Relaxed crystal structures

TlCdVO4 (P1), relaxed in r2SCAN:
{"group": "P1", "cell": {"a": 5.695, "b": 5.512, "c": 9.228, "alpha": 90.67, "beta": 86.94, "gamma": 118.33}, "sites": [["Tl", "1a", 0, 0, 0.98], ["Tl", "1a", -0.0502, -0.0356, 0.4561], ["Cd", "1a", 0.3094, 0.6302, 0.6666], ["Cd", "1a", 0.6269, 0.3425, 0.154], ["V", "1a", 0.2948, 0.6844, 0.2715], ["V", "1a", 0.6487, 0.3131, 0.7678], ["O", "1a", 0.3022, 0.7771, 0.4494], ["O", "1a", 0.29, 0.3727, 0.2564], ["O", "1a", 0.5729, 0.932, 0.1782], ["O", "1a", 0.0103, 0.6741, 0.2097], ["O", "1a", 0.673, 0.4817, 0.929], ["O", "1a", 0.9298, 0.2794, 0.7293], ["O", "1a", 0.6146, 0.5052, 0.6342], ["O", "1a", 0.3751, -0.0069, 0.7856]]}

TlCdVO4 (Cm), relaxed in r2SCAN:
{"group": "Cm", "cell": {"a": 9.512, "b": 5.8, "c": 5.673, "beta": 120.89}, "sites": [["Tl", "2a", 0, 0, 0], ["Cd", "2a", 0.2516, 0, 0.7107], ["V", "2a", 0.4913, 0, 0.4176], ["O", "2a", 0.2986, 0, 0.1221], ["O", "2a", 0.4762, 0, 0.7019], ["O", "4b", 0.0954, 0.259, 0.4157]]}

TlCdVO4 (Cc), relaxed in r2SCAN:
{"group": "Cc", "cell": {"a": 5.709, "b": 9.562, "c": 9.228, "beta": 90.06}, "sites": [["Tl", "4a", 0, 0.0041, 0], ["Cd", "4a", 0.0071, 0.3392, 0.1876], ["V", "4a", 0.0138, 0.327, 0.7931], ["O", "4a", 0.1302, 0.3415, 0.9637], ["O", "4a", 0.2436, 0.3214, 0.6729], ["O", "4a", 0.8494, 0.1764, 0.7866], ["O", "4a", 0.8409, 0.468, 0.755]]}

TlCdVO4 (Cc), relaxed in PBEsol:
{"group": "Cc", "cell": {"a": 5.598, "b": 9.698, "c": 9.235, "beta": 90.08}, "sites": [["Tl", "4a", 0, 0.0128, 0], ["Cd", "4a", 0.0065, 0.3409, 0.1887], ["V", "4a", 0.015, 0.331, 0.7969], ["O", "4a", 0.1341, 0.3491, 0.9671], ["O", "4a", 0.2498, 0.3225, 0.6772], ["O", "4a", 0.8475, 0.1825, 0.794], ["O", "4a", 0.8396, 0.4699, 0.7556]]}

TlCdVO4 (Cc), relaxed in LDA:
{"group": "Cc", "cell": {"a": 5.572, "b": 9.301, "c": 8.977, "beta": 90.22}, "sites": [["Tl", "4a", 0, 0.0027, 0], ["Cd", "4a", -0.0003, 0.3423, 0.1815], ["V", "4a", 0.0086, 0.3232, 0.7866], ["O", "4a", 0.1371, 0.3362, 0.9585], ["O", "4a", 0.2358, 0.3203, 0.6591], ["O", "4a", 0.8454, 0.1676, 0.7817], ["O", "4a", 0.8265, 0.4663, 0.7535]]}
